Relaxed structures from a DFT study of an adlayer of atomic F on Ni/Si-terminated NiSi(111)

They can include metastable forms and reference structures, such as a clean host or a free molecule. Learned potentials proposed many of the starting structures, and made any amorphous part.

A slab (FNi42Si48), relaxed in rev-vdW-DF2 with the first 51 atoms held:
91
Lattice="12.2077 0 0 -3.6401 9.4845 0 0 0 25" pbc="T T F"
Si 10.925 0.632 6
Si 5.643 3.794 6
Si 0.36 6.955 6
Ni 10.224 2.833 6.214
Ni 4.942 5.995 6.214
Ni -0.341 9.156 6.214
Si 5.426 0.475 6.349
Si 0.144 3.637 6.349
Si 7.069 6.798 6.349
Si 1.746 1.488 6.425
Si 8.671 4.65 6.425
Si 3.389 7.811 6.425
Ni 3.874 2.291 6.56
Ni -1.409 5.453 6.56
Ni 5.516 8.614 6.56
Si 8.455 1.331 6.774
Si 3.172 4.492 6.774
Si -2.11 7.654 6.774
Ni 6.365 2.25 7.511
Ni 1.083 5.412 7.511
Ni 8.008 8.573 7.511
Ni -0.119 1.743 7.78
Ni 6.806 4.905 7.78
Ni 1.523 8.066 7.78
Si 9.998 2.662 8.517
Si 4.716 5.824 8.517
Si -0.567 8.985 8.517
Ni 2.372 1.702 8.731
Ni 9.297 4.863 8.731
Ni 4.015 8.025 8.731
Si 6.102 0.357 8.942
Si 4.499 2.505 8.866
Si 0.82 3.518 8.942
Si -0.783 5.667 8.866
Si 7.745 6.68 8.942
Si 6.142 8.828 8.866
Ni 8.229 1.16 9.077
Ni 2.947 4.321 9.077
Ni -2.336 7.483 9.077
Si 0.603 0.2 9.291
Si 7.528 3.361 9.291
Si 2.246 6.522 9.291
Ni 10.721 1.119 10.028
Ni 5.438 4.28 10.028
Ni 0.156 7.441 10.028
Ni 4.236 0.612 10.296
Ni -1.046 3.773 10.296
Ni 5.879 6.934 10.296
Si 2.147 1.531 11.033
Si 9.072 4.692 11.033
Si 3.789 7.854 11.033
Ni 1.44 3.715 11.229
Ni 8.367 6.881 11.229
Ni 6.703 0.567 11.27
Si 8.856 1.336 11.418
Si 3.576 4.512 11.409
Si -1.699 7.672 11.427
Si 5.168 2.383 11.455
Si -0.113 5.528 11.485
Si 6.813 8.689 11.498
Ni 0.386 0.002 11.575
Ni 7.308 3.167 11.573
Ni 2.023 6.325 11.57
Si -0.319 2.221 11.795
Si 6.61 5.388 11.792
Si 1.325 8.538 11.766
Ni 9.766 3.133 12.539
Ni 4.487 6.299 12.542
Ni -0.807 9.463 12.608
Ni 3.288 2.622 12.828
Ni -1.998 5.768 12.856
Ni 4.918 8.935 12.866
Si 1.276 3.425 13.636
Si 8.2 6.617 13.634
Si 6.522 0.265 13.672
Ni 5.729 2.512 13.67
Ni 0.45 5.666 13.709
Ni 7.358 8.847 13.724
Si 0.915 0.06 13.944
Si 7.858 3.195 13.931
Si 2.582 6.349 13.928
Ni 1.142 8.164 13.934
Si 9.489 1.237 14.033
Ni -0.517 1.865 13.988
Si 4.23 4.384 14.016
Ni 6.434 5.02 13.982
Si -1.065 7.539 14.018
Si 4.156 0.96 14.248
Si -1.08 4.066 14.228
Si 5.841 7.224 14.239
F 3.718 1.031 15.81

A slab (FNi42Si48), relaxed in rev-vdW-DF2 with the first 51 atoms held:
91
Lattice="12.2077 0 0 -3.6401 9.4845 0 0 0 25" pbc="T T F"
Si 10.925 0.632 6
Si 5.643 3.794 6
Si 0.36 6.955 6
Ni 10.224 2.833 6.214
Ni 4.942 5.995 6.214
Ni -0.341 9.156 6.214
Si 5.426 0.475 6.349
Si 0.144 3.637 6.349
Si 7.069 6.798 6.349
Si 1.746 1.488 6.425
Si 8.671 4.65 6.425
Si 3.389 7.811 6.425
Ni 3.874 2.291 6.56
Ni -1.409 5.453 6.56
Ni 5.516 8.614 6.56
Si 8.455 1.331 6.774
Si 3.172 4.492 6.774
Si -2.11 7.654 6.774
Ni 6.365 2.25 7.511
Ni 1.083 5.412 7.511
Ni 8.008 8.573 7.511
Ni -0.119 1.743 7.78
Ni 6.806 4.905 7.78
Ni 1.523 8.066 7.78
Si 9.998 2.662 8.517
Si 4.716 5.824 8.517
Si -0.567 8.985 8.517
Ni 2.372 1.702 8.731
Ni 9.297 4.863 8.731
Ni 4.015 8.025 8.731
Si 6.102 0.357 8.942
Si 4.499 2.505 8.866
Si 0.82 3.518 8.942
Si -0.783 5.667 8.866
Si 7.745 6.68 8.942
Si 6.142 8.828 8.866
Ni 8.229 1.16 9.077
Ni 2.947 4.321 9.077
Ni -2.336 7.483 9.077
Si 0.603 0.2 9.291
Si 7.528 3.361 9.291
Si 2.246 6.522 9.291
Ni 10.721 1.119 10.028
Ni 5.438 4.28 10.028
Ni 0.156 7.441 10.028
Ni 4.236 0.612 10.296
Ni -1.046 3.773 10.296
Ni 5.879 6.934 10.296
Si 2.147 1.531 11.033
Si 9.072 4.692 11.033
Si 3.789 7.854 11.033
Ni 6.727 0.559 11.216
Ni 1.446 3.724 11.205
Ni 8.354 6.877 11.24
Si 8.858 1.365 11.409
Si 3.582 4.515 11.41
Si -1.71 7.663 11.416
Si 5.174 2.363 11.505
Ni 7.306 3.155 11.538
Si -0.116 5.529 11.501
Si 6.805 8.697 11.464
Ni 0.388 0.01 11.573
Ni 2.018 6.335 11.573
Si -0.312 2.235 11.775
Si 6.581 5.378 11.809
Si 1.331 8.553 11.794
Ni -0.791 9.466 12.538
Ni 4.456 6.322 12.559
Ni 9.707 3.102 12.7
Ni 3.283 2.622 12.856
Ni -2.012 5.772 12.864
Ni 4.934 8.988 12.863
Si 6.56 0.326 13.632
Si 1.276 3.493 13.604
Si 8.172 6.598 13.638
Ni 5.729 2.577 13.739
Ni 0.42 5.714 13.729
Ni 7.405 8.846 13.669
Si 7.784 3.517 13.825
Ni -0.442 1.866 13.949
Si 2.548 6.413 13.947
Si 0.958 0.039 13.954
Si 4.145 4.422 14.034
Ni 6.3 5.155 14.026
Si -1.076 7.578 14.027
Ni 1.129 8.219 13.983
Si 9.598 1.138 14.123
Si 4.21 0.933 14.232
Si 5.811 7.34 14.223
Si -1.054 4.072 14.27
F 9.055 1.297 15.654

A slab (F3Ni42Si48), relaxed in rev-vdW-DF2 with the first 51 atoms held:
93
Lattice="12.2077 0 0 -3.6401 9.4845 0 0 0 25" pbc="T T F"
Si 10.925 0.632 6
Si 5.643 3.794 6
Si 0.36 6.955 6
Ni 10.224 2.833 6.214
Ni 4.942 5.995 6.214
Ni -0.341 9.156 6.214
Si 5.426 0.475 6.349
Si 0.144 3.637 6.349
Si 7.069 6.798 6.349
Si 1.746 1.488 6.425
Si 8.671 4.65 6.425
Si 3.389 7.811 6.425
Ni 3.874 2.291 6.56
Ni -1.409 5.453 6.56
Ni 5.516 8.614 6.56
Si 8.455 1.331 6.774
Si 3.172 4.492 6.774
Si -2.11 7.654 6.774
Ni 6.365 2.25 7.511
Ni 1.083 5.412 7.511
Ni 8.008 8.573 7.511
Ni -0.119 1.743 7.78
Ni 6.806 4.905 7.78
Ni 1.523 8.066 7.78
Si 9.998 2.662 8.517
Si 4.716 5.824 8.517
Si -0.567 8.985 8.517
Ni 2.372 1.702 8.731
Ni 9.297 4.863 8.731
Ni 4.015 8.025 8.731
Si 6.102 0.357 8.942
Si 4.499 2.505 8.866
Si 0.82 3.518 8.942
Si -0.783 5.667 8.866
Si 7.745 6.68 8.942
Si 6.142 8.828 8.866
Ni 8.229 1.16 9.077
Ni 2.947 4.321 9.077
Ni -2.336 7.483 9.077
Si 0.603 0.2 9.291
Si 7.528 3.361 9.291
Si 2.246 6.522 9.291
Ni 10.721 1.119 10.028
Ni 5.438 4.28 10.028
Ni 0.156 7.441 10.028
Ni 4.236 0.612 10.296
Ni -1.046 3.773 10.296
Ni 5.879 6.934 10.296
Si 2.147 1.531 11.033
Si 9.072 4.692 11.033
Si 3.789 7.854 11.033
Ni 6.704 0.569 11.271
Ni 1.422 3.73 11.271
Ni 8.347 6.891 11.271
Si 8.859 1.35 11.426
Si 3.576 4.512 11.426
Si -1.706 7.673 11.426
Si 5.166 2.386 11.459
Si -0.117 5.547 11.459
Si 6.808 8.709 11.459
Ni 0.388 0.003 11.575
Ni 7.313 3.165 11.575
Ni 2.03 6.326 11.575
Si -0.315 2.215 11.763
Si 6.61 5.376 11.763
Si 1.328 8.538 11.763
Ni 9.769 3.133 12.6
Ni 4.487 6.295 12.6
Ni -0.796 9.456 12.6
Ni 3.279 2.61 12.834
Ni -2.004 5.772 12.834
Ni 4.921 8.933 12.834
Si 6.534 0.241 13.675
Ni 5.739 2.485 13.671
Si 1.251 3.402 13.675
Ni 0.456 5.647 13.671
Si 8.176 6.564 13.675
Ni 7.381 8.808 13.671
Si 0.932 0.031 13.938
Ni -0.502 1.833 13.929
Si 7.857 3.193 13.938
Ni 6.423 4.995 13.929
Si 2.574 6.354 13.938
Ni 1.14 8.156 13.929
Si 9.512 1.189 14.006
Si 4.229 4.35 14.006
Si -1.053 7.512 14.006
Si 4.159 0.949 14.251
Si -1.123 4.11 14.251
Si 5.802 7.271 14.251
F 3.721 1.006 15.811
F -1.562 4.168 15.811
F 5.364 7.328 15.811

A slab (F3Ni42Si48), relaxed in rev-vdW-DF2 with the first 51 atoms held:
93
Lattice="12.2077 0 0 -3.6401 9.4845 0 0 0 25" pbc="T T F"
Si 10.925 0.632 6
Si 5.643 3.794 6
Si 0.36 6.955 6
Ni 10.224 2.833 6.214
Ni 4.942 5.995 6.214
Ni -0.341 9.156 6.214
Si 5.426 0.475 6.349
Si 0.144 3.637 6.349
Si 7.069 6.798 6.349
Si 1.746 1.488 6.425
Si 8.671 4.65 6.425
Si 3.389 7.811 6.425
Ni 3.874 2.291 6.56
Ni -1.409 5.453 6.56
Ni 5.516 8.614 6.56
Si 8.455 1.331 6.774
Si 3.172 4.492 6.774
Si -2.11 7.654 6.774
Ni 6.365 2.25 7.511
Ni 1.083 5.412 7.511
Ni 8.008 8.573 7.511
Ni -0.119 1.743 7.78
Ni 6.806 4.905 7.78
Ni 1.523 8.066 7.78
Si 9.998 2.662 8.517
Si 4.716 5.824 8.517
Si -0.567 8.985 8.517
Ni 2.372 1.702 8.731
Ni 9.297 4.863 8.731
Ni 4.015 8.025 8.731
Si 6.102 0.357 8.942
Si 4.499 2.505 8.866
Si 0.82 3.518 8.942
Si -0.783 5.667 8.866
Si 7.745 6.68 8.942
Si 6.142 8.828 8.866
Ni 8.229 1.16 9.077
Ni 2.947 4.321 9.077
Ni -2.336 7.483 9.077
Si 0.603 0.2 9.291
Si 7.528 3.361 9.291
Si 2.246 6.522 9.291
Ni 10.721 1.119 10.028
Ni 5.438 4.28 10.028
Ni 0.156 7.441 10.028
Ni 4.236 0.612 10.296
Ni -1.046 3.773 10.296
Ni 5.879 6.934 10.296
Si 2.147 1.531 11.033
Si 9.072 4.692 11.033
Si 3.789 7.854 11.033
Ni 1.444 3.721 11.22
Ni 8.355 6.898 11.248
Ni 6.693 0.567 11.287
Si 8.852 1.337 11.416
Si 5.159 2.389 11.425
Si 3.579 4.522 11.422
Si -1.696 7.673 11.428
Si -0.105 5.529 11.502
Ni 2.038 6.31 11.543
Si 6.812 8.709 11.468
Ni 0.389 0.009 11.577
Ni 7.316 3.165 11.569
Si 6.627 5.385 11.745
Si -0.307 2.227 11.79
Si 1.306 8.525 11.777
Ni 9.783 3.132 12.532
Ni -0.828 9.477 12.618
Ni 4.454 6.244 12.729
Ni 3.302 2.642 12.826
Ni 4.913 8.925 12.839
Ni -1.996 5.762 12.859
Ni 5.778 2.459 13.616
Si 1.296 3.432 13.64
Si 6.509 0.213 13.674
Ni 0.479 5.696 13.727
Si 8.19 6.618 13.653
Ni 7.363 8.845 13.683
Si 2.531 6.65 13.841
Si 7.888 3.139 13.94
Ni 6.51 4.975 13.897
Si 0.906 0.091 13.954
Si 9.505 1.212 14.012
Ni -0.516 1.873 13.976
Si -1.122 7.54 14.023
Ni 1.023 8.265 13.96
Si 4.346 4.246 14.094
Si -1.053 4.074 14.221
Si 4.127 1.03 14.267
Si 5.825 7.267 14.265
F 3.816 4.415 15.622
F 3.697 1.123 15.825
F 5.438 7.309 15.835

A slab (F3Ni42Si48), relaxed in rev-vdW-DF2 with the first 51 atoms held:
93
Lattice="12.2077 0 0 -3.6401 9.4845 0 0 0 25" pbc="T T F"
Si 10.925 0.632 6
Si 5.643 3.794 6
Si 0.36 6.955 6
Ni 10.224 2.833 6.214
Ni 4.942 5.995 6.214
Ni -0.341 9.156 6.214
Si 5.426 0.475 6.349
Si 0.144 3.637 6.349
Si 7.069 6.798 6.349
Si 1.746 1.488 6.425
Si 8.671 4.65 6.425
Si 3.389 7.811 6.425
Ni 3.874 2.291 6.56
Ni -1.409 5.453 6.56
Ni 5.516 8.614 6.56
Si 8.455 1.331 6.774
Si 3.172 4.492 6.774
Si -2.11 7.654 6.774
Ni 6.365 2.25 7.511
Ni 1.083 5.412 7.511
Ni 8.008 8.573 7.511
Ni -0.119 1.743 7.78
Ni 6.806 4.905 7.78
Ni 1.523 8.066 7.78
Si 9.998 2.662 8.517
Si 4.716 5.824 8.517
Si -0.567 8.985 8.517
Ni 2.372 1.702 8.731
Ni 9.297 4.863 8.731
Ni 4.015 8.025 8.731
Si 6.102 0.357 8.942
Si 4.499 2.505 8.866
Si 0.82 3.518 8.942
Si -0.783 5.667 8.866
Si 7.745 6.68 8.942
Si 6.142 8.828 8.866
Ni 8.229 1.16 9.077
Ni 2.947 4.321 9.077
Ni -2.336 7.483 9.077
Si 0.603 0.2 9.291
Si 7.528 3.361 9.291
Si 2.246 6.522 9.291
Ni 10.721 1.119 10.028
Ni 5.438 4.28 10.028
Ni 0.156 7.441 10.028
Ni 4.236 0.612 10.296
Ni -1.046 3.773 10.296
Ni 5.879 6.934 10.296
Si 2.147 1.531 11.033
Si 9.072 4.692 11.033
Si 3.789 7.854 11.033
Ni 1.428 3.734 11.247
Ni 8.356 6.877 11.244
Ni 6.709 0.573 11.256
Si 8.858 1.353 11.427
Si 3.578 4.513 11.411
Si -1.705 7.676 11.424
Si 5.174 2.384 11.472
Ni 7.322 3.152 11.545
Si -0.117 5.548 11.459
Si 6.805 8.697 11.466
Ni 0.393 0.005 11.574
Ni 2.023 6.331 11.57
Si -0.304 2.221 11.748
Si 6.587 5.375 11.805
Si 1.337 8.545 11.763
Ni 4.469 6.311 12.554
Ni -0.786 9.464 12.598
Ni 9.723 3.087 12.732
Ni 3.286 2.62 12.832
Ni -2.005 5.765 12.833
Ni 4.929 8.967 12.866
Si 8.185 6.572 13.641
Si 6.536 0.276 13.667
Ni 5.755 2.546 13.687
Si 1.261 3.433 13.652
Ni 0.447 5.667 13.669
Ni 7.412 8.816 13.668
Si 7.801 3.512 13.836
Ni -0.443 1.826 13.901
Si 2.566 6.375 13.933
Ni 1.144 8.177 13.925
Si 0.955 0.013 13.958
Si 4.169 4.385 14.02
Ni 6.31 5.137 14.023
Si -1.051 7.525 14.002
Si 9.6 1.11 14.116
Si 4.179 0.97 14.248
Si 5.816 7.321 14.228
Si -1.102 4.11 14.265
F 9.063 1.281 15.643
F 3.738 1.03 15.807
F -1.496 4.164 15.833

A slab (F3Ni42Si48), relaxed in rev-vdW-DF2 with the first 51 atoms held:
93
Lattice="12.2077 0 0 -3.6401 9.4845 0 0 0 25" pbc="T T F"
Si 10.925 0.632 6
Si 5.643 3.794 6
Si 0.36 6.955 6
Ni 10.224 2.833 6.214
Ni 4.942 5.995 6.214
Ni -0.341 9.156 6.214
Si 5.426 0.475 6.349
Si 0.144 3.637 6.349
Si 7.069 6.798 6.349
Si 1.746 1.488 6.425
Si 8.671 4.65 6.425
Si 3.389 7.811 6.425
Ni 3.874 2.291 6.56
Ni -1.409 5.453 6.56
Ni 5.516 8.614 6.56
Si 8.455 1.331 6.774
Si 3.172 4.492 6.774
Si -2.11 7.654 6.774
Ni 6.365 2.25 7.511
Ni 1.083 5.412 7.511
Ni 8.008 8.573 7.511
Ni -0.119 1.743 7.78
Ni 6.806 4.905 7.78
Ni 1.523 8.066 7.78
Si 9.998 2.662 8.517
Si 4.716 5.824 8.517
Si -0.567 8.985 8.517
Ni 2.372 1.702 8.731
Ni 9.297 4.863 8.731
Ni 4.015 8.025 8.731
Si 6.102 0.357 8.942
Si 4.499 2.505 8.866
Si 0.82 3.518 8.942
Si -0.783 5.667 8.866
Si 7.745 6.68 8.942
Si 6.142 8.828 8.866
Ni 8.229 1.16 9.077
Ni 2.947 4.321 9.077
Ni -2.336 7.483 9.077
Si 0.603 0.2 9.291
Si 7.528 3.361 9.291
Si 2.246 6.522 9.291
Ni 10.721 1.119 10.028
Ni 5.438 4.28 10.028
Ni 0.156 7.441 10.028
Ni 4.236 0.612 10.296
Ni -1.046 3.773 10.296
Ni 5.879 6.934 10.296
Si 2.147 1.531 11.033
Si 9.072 4.692 11.033
Si 3.789 7.854 11.033
Ni 8.375 6.886 11.205
Ni 6.695 0.571 11.285
Ni 1.425 3.731 11.257
Si 8.859 1.337 11.434
Si 5.159 2.392 11.433
Si 3.572 4.519 11.416
Si -1.696 7.691 11.417
Si -0.109 5.546 11.46
Ni 2.032 6.313 11.536
Si 6.811 8.69 11.507
Ni 0.382 0.006 11.574
Ni 7.32 3.172 11.58
Si -0.311 2.218 11.764
Si 6.62 5.396 11.771
Si 1.31 8.53 11.775
Ni 9.775 3.142 12.595
Ni -0.83 9.482 12.623
Ni 4.447 6.25 12.688
Ni 3.291 2.651 12.832
Ni -1.989 5.777 12.823
Ni 4.908 8.913 12.867
Ni 5.765 2.486 13.627
Si 8.217 6.625 13.606
Si 6.504 0.24 13.673
Si 1.259 3.414 13.667
Ni 0.487 5.691 13.67
Ni 7.358 8.849 13.737
Si 2.534 6.65 13.824
Si 0.906 0.097 13.948
Ni -0.523 1.871 13.929
Ni 6.483 5.008 13.94
Si 9.488 1.221 14.014
Si 7.869 3.18 13.964
Si -1.108 7.53 14
Ni 1.03 8.273 13.958
Si 4.326 4.261 14.107
Si -1.1 4.138 14.246
Si 4.123 1.041 14.268
Si 5.881 7.215 14.274
F 3.781 4.43 15.63
F 3.7 1.126 15.829
F -1.544 4.21 15.804

A slab (F6Ni42Si48), relaxed in rev-vdW-DF2 with the first 51 atoms held:
96
Lattice="12.2077 0 0 -3.6401 9.4845 0 0 0 25" pbc="T T F"
Si 10.925 0.632 6
Si 5.643 3.794 6
Si 0.36 6.955 6
Ni 10.224 2.833 6.214
Ni 4.942 5.995 6.214
Ni -0.341 9.156 6.214
Si 5.426 0.475 6.349
Si 0.144 3.637 6.349
Si 7.069 6.798 6.349
Si 1.746 1.488 6.425
Si 8.671 4.65 6.425
Si 3.389 7.811 6.425
Ni 3.874 2.291 6.56
Ni -1.409 5.453 6.56
Ni 5.516 8.614 6.56
Si 8.455 1.331 6.774
Si 3.172 4.492 6.774
Si -2.11 7.654 6.774
Ni 6.365 2.25 7.511
Ni 1.083 5.412 7.511
Ni 8.008 8.573 7.511
Ni -0.119 1.743 7.78
Ni 6.806 4.905 7.78
Ni 1.523 8.066 7.78
Si 9.998 2.662 8.517
Si 4.716 5.824 8.517
Si -0.567 8.985 8.517
Ni 2.372 1.702 8.731
Ni 9.297 4.863 8.731
Ni 4.015 8.025 8.731
Si 6.102 0.357 8.942
Si 4.499 2.505 8.866
Si 0.82 3.518 8.942
Si -0.783 5.667 8.866
Si 7.745 6.68 8.942
Si 6.142 8.828 8.866
Ni 8.229 1.16 9.077
Ni 2.947 4.321 9.077
Ni -2.336 7.483 9.077
Si 0.603 0.2 9.291
Si 7.528 3.361 9.291
Si 2.246 6.522 9.291
Ni 10.721 1.119 10.028
Ni 5.438 4.28 10.028
Ni 0.156 7.441 10.028
Ni 4.236 0.612 10.296
Ni -1.046 3.773 10.296
Ni 5.879 6.934 10.296
Si 2.147 1.531 11.033
Si 9.072 4.692 11.033
Si 3.789 7.854 11.033
Ni 6.708 0.577 11.248
Ni 1.425 3.738 11.247
Ni 8.35 6.9 11.247
Si 8.864 1.351 11.431
Si 5.173 2.393 11.446
Si 3.582 4.513 11.431
Si -0.109 5.554 11.446
Si -1.701 7.675 11.431
Si 6.816 8.716 11.446
Ni 7.333 3.15 11.54
Ni 2.051 6.312 11.54
Ni -3.231 9.473 11.54
Si -0.301 2.212 11.753
Si 6.624 5.373 11.753
Si 1.342 8.535 11.753
Ni 9.726 3.106 12.715
Ni 4.443 6.268 12.715
Ni -0.84 9.429 12.716
Ni 3.3 2.622 12.83
Ni -1.982 5.785 12.829
Ni 4.943 8.946 12.83
Si 6.546 0.245 13.644
Ni 5.814 2.508 13.636
Si 1.263 3.408 13.643
Ni 0.532 5.67 13.635
Si 8.189 6.568 13.643
Ni 7.457 8.831 13.635
Si 0.912 0.344 13.849
Si 7.837 3.504 13.849
Si 2.555 6.665 13.85
Ni -0.562 1.955 13.919
Ni 6.364 5.116 13.919
Ni 1.081 8.276 13.919
Si 9.57 1.072 14.114
Si 4.288 4.233 14.112
Si -0.995 7.394 14.113
Si 4.174 1.036 14.277
Si -1.109 4.199 14.276
Si 5.816 7.36 14.277
F 9.004 1.236 15.627
F 3.724 4.399 15.627
F -1.558 7.558 15.627
F 3.776 1.11 15.84
F -1.509 4.275 15.839
F 5.417 7.434 15.839

A slab (F6Ni42Si48), relaxed in rev-vdW-DF2 with the first 51 atoms held:
96
Lattice="12.2077 0 0 -3.6401 9.4845 0 0 0 25" pbc="T T F"
Si 10.925 0.632 6
Si 5.643 3.794 6
Si 0.36 6.955 6
Ni 10.224 2.833 6.214
Ni 4.942 5.995 6.214
Ni -0.341 9.156 6.214
Si 5.426 0.475 6.349
Si 0.144 3.637 6.349
Si 7.069 6.798 6.349
Si 1.746 1.488 6.425
Si 8.671 4.65 6.425
Si 3.389 7.811 6.425
Ni 3.874 2.291 6.56
Ni -1.409 5.453 6.56
Ni 5.516 8.614 6.56
Si 8.455 1.331 6.774
Si 3.172 4.492 6.774
Si -2.11 7.654 6.774
Ni 6.365 2.25 7.511
Ni 1.083 5.412 7.511
Ni 8.008 8.573 7.511
Ni -0.119 1.743 7.78
Ni 6.806 4.905 7.78
Ni 1.523 8.066 7.78
Si 9.998 2.662 8.517
Si 4.716 5.824 8.517
Si -0.567 8.985 8.517
Ni 2.372 1.702 8.731
Ni 9.297 4.863 8.731
Ni 4.015 8.025 8.731
Si 6.102 0.357 8.942
Si 4.499 2.505 8.866
Si 0.82 3.518 8.942
Si -0.783 5.667 8.866
Si 7.745 6.68 8.942
Si 6.142 8.828 8.866
Ni 8.229 1.16 9.077
Ni 2.947 4.321 9.077
Ni -2.336 7.483 9.077
Si 0.603 0.2 9.291
Si 7.528 3.361 9.291
Si 2.246 6.522 9.291
Ni 10.721 1.119 10.028
Ni 5.438 4.28 10.028
Ni 0.156 7.441 10.028
Ni 4.236 0.612 10.296
Ni -1.046 3.773 10.296
Ni 5.879 6.934 10.296
Si 2.147 1.531 11.033
Si 9.072 4.692 11.033
Si 3.789 7.854 11.033
Ni 8.369 6.904 11.247
Ni 6.708 0.591 11.278
Ni 1.413 3.73 11.268
Si 8.863 1.377 11.409
Si 5.175 2.394 11.436
Si 3.571 4.501 11.428
Si -0.106 5.552 11.439
Si -1.688 7.679 11.439
Si 6.841 8.716 11.446
Ni 2.056 6.313 11.537
Ni -3.217 9.473 11.541
Ni 7.338 3.179 11.563
Si 6.644 5.394 11.723
Si -0.333 2.205 11.781
Si 1.345 8.537 11.754
Ni 9.677 3.145 12.75
Ni 4.464 6.242 12.688
Ni -0.829 9.43 12.729
Ni 3.3 2.615 12.829
Ni -1.967 5.784 12.838
Ni 4.948 8.87 12.797
Ni 5.826 2.495 13.629
Ni 0.56 5.678 13.616
Ni 7.463 8.813 13.643
Si 6.585 0.287 13.668
Si 1.263 3.397 13.659
Si 8.209 6.536 13.656
Si 0.906 0.357 13.845
Si 2.587 6.67 13.834
Si 9.541 1.084 13.886
Ni 6.426 5.025 13.854
Ni 1.119 8.29 13.93
Ni -0.597 1.959 13.972
Si 4.326 4.223 14.091
Si -0.965 7.404 14.102
Si 7.866 3.336 14.19
Si 5.866 7.271 14.244
Si 4.186 1.043 14.282
Si -1.078 4.225 14.289
F 3.754 4.42 15.598
F -1.526 7.574 15.616
F 3.782 1.124 15.843
F 8.269 3.249 15.761
F 5.444 7.347 15.801
F -1.37 4.343 15.868

A slab (F6Ni42Si48), relaxed in rev-vdW-DF2 with the first 51 atoms held:
96
Lattice="12.2077 0 0 -3.6401 9.4845 0 0 0 25" pbc="T T F"
Si 10.925 0.632 6
Si 5.643 3.794 6
Si 0.36 6.955 6
Ni 10.224 2.833 6.214
Ni 4.942 5.995 6.214
Ni -0.341 9.156 6.214
Si 5.426 0.475 6.349
Si 0.144 3.637 6.349
Si 7.069 6.798 6.349
Si 1.746 1.488 6.425
Si 8.671 4.65 6.425
Si 3.389 7.811 6.425
Ni 3.874 2.291 6.56
Ni -1.409 5.453 6.56
Ni 5.516 8.614 6.56
Si 8.455 1.331 6.774
Si 3.172 4.492 6.774
Si -2.11 7.654 6.774
Ni 6.365 2.25 7.511
Ni 1.083 5.412 7.511
Ni 8.008 8.573 7.511
Ni -0.119 1.743 7.78
Ni 6.806 4.905 7.78
Ni 1.523 8.066 7.78
Si 9.998 2.662 8.517
Si 4.716 5.824 8.517
Si -0.567 8.985 8.517
Ni 2.372 1.702 8.731
Ni 9.297 4.863 8.731
Ni 4.015 8.025 8.731
Si 6.102 0.357 8.942
Si 4.499 2.505 8.866
Si 0.82 3.518 8.942
Si -0.783 5.667 8.866
Si 7.745 6.68 8.942
Si 6.142 8.828 8.866
Ni 8.229 1.16 9.077
Ni 2.947 4.321 9.077
Ni -2.336 7.483 9.077
Si 0.603 0.2 9.291
Si 7.528 3.361 9.291
Si 2.246 6.522 9.291
Ni 10.721 1.119 10.028
Ni 5.438 4.28 10.028
Ni 0.156 7.441 10.028
Ni 4.236 0.612 10.296
Ni -1.046 3.773 10.296
Ni 5.879 6.934 10.296
Si 2.147 1.531 11.033
Si 9.072 4.692 11.033
Si 3.789 7.854 11.033
Ni 6.716 0.571 11.229
Ni 1.438 3.748 11.264
Ni 8.348 6.905 11.281
Si 8.862 1.346 11.425
Si 3.594 4.508 11.435
Si -0.113 5.558 11.412
Si -1.708 7.683 11.437
Si 6.831 8.712 11.44
Si 5.184 2.383 11.475
Ni 7.33 3.15 11.538
Ni 0.428 0.006 11.559
Ni 2.05 6.327 11.567
Si -0.292 2.226 11.716
Si 1.349 8.546 11.744
Si 6.612 5.373 11.773
Ni 4.491 6.313 12.607
Ni 9.707 3.096 12.687
Ni -1.981 5.759 12.804
Ni 4.959 8.945 12.818
Ni -0.859 9.403 12.777
Ni 3.293 2.572 12.857
Si 6.582 0.257 13.634
Si 1.239 3.348 13.643
Ni 0.512 5.587 13.589
Ni 7.5 8.827 13.634
Ni 5.795 2.531 13.67
Si 8.2 6.563 13.672
Ni -0.578 1.904 13.841
Si 7.83 3.517 13.837
Ni 1.206 8.137 13.888
Si 4.209 4.35 13.993
Ni 6.336 5.123 13.953
Si 2.59 6.332 13.957
Si 0.968 0.34 14.13
Si 9.579 1.043 14.121
Si -0.932 7.344 14.068
Si -1.128 4.142 14.244
Si 4.252 0.94 14.267
Si 5.834 7.374 14.259
F 9.003 1.233 15.626
F -1.434 7.394 15.606
F 1.345 0.419 15.701
F -1.522 4.196 15.807
F 5.386 7.454 15.811
F 4.016 1.001 15.859
